Relaxed structures from a DFT study of gaseous Ru(OAc)2; name: bis(acetato)ruthenium

They can include metastable forms and fragments. An ion may have rearranged or come apart. Learned potentials proposed many of the starting structures.

The neutral form of Ru(OAc)2 (4 C, 6 H, 4 O and 1 Ru atoms, triplet), relaxed in ωB97X-D3(BJ):
15
pbc="F F F"
Ru -0.016 -0.021 -0.02
O 0.609 -1.53 1.269
C -0.497 -1.468 1.899
C -0.773 -2.327 3.096
O -1.342 -0.617 1.469
H -1.854 -2.406 3.267
H -0.322 -3.319 2.959
H -0.307 -1.858 3.976
O 1.307 0.571 -1.512
C 0.466 1.428 -1.937
C 0.777 2.338 -3.086
O -0.642 1.487 -1.311
H 1.297 3.227 -2.696
H 1.444 1.833 -3.798
H -0.15 2.662 -3.577

The cation of Ru(OAc)2 (4 C, 6 H, 4 O and 1 Ru atoms, charge +1, quartet), relaxed in ωB97X-D3(BJ):
15
pbc="F F F"
Ru -0.017 -0.021 -0.02
O 0.611 -1.481 1.191
C -0.488 -1.441 1.869
C -0.759 -2.29 3.044
O -1.306 -0.552 1.416
H -1.84 -2.393 3.2
H -0.264 -3.264 2.928
H -0.32 -1.786 3.924
O 1.272 0.512 -1.451
C 0.455 1.403 -1.905
C 0.758 2.289 -3.045
O -0.643 1.445 -1.23
H 1.289 3.171 -2.645
H 1.424 1.78 -3.754
H -0.171 2.628 -3.522

The anion of Ru(OAc)2 (4 C, 6 H, 4 O and 1 Ru atoms, charge -1, doublet), relaxed in ωB97X-D3(BJ):
15
pbc="F F F"
Ru -0.027 -0.038 -0.036
O 0.588 -1.611 1.297
C -0.504 -1.502 1.926
C -0.769 -2.355 3.151
O -1.358 -0.652 1.541
H -1.85 -2.465 3.316
H -0.294 -3.34 3.04
H -0.33 -1.86 4.032
O 1.309 0.582 -1.603
C 0.465 1.446 -1.978
C 0.787 2.382 -3.126
O -0.638 1.541 -1.366
H 1.294 3.275 -2.726
H 1.464 1.893 -3.841
H -0.136 2.705 -3.628
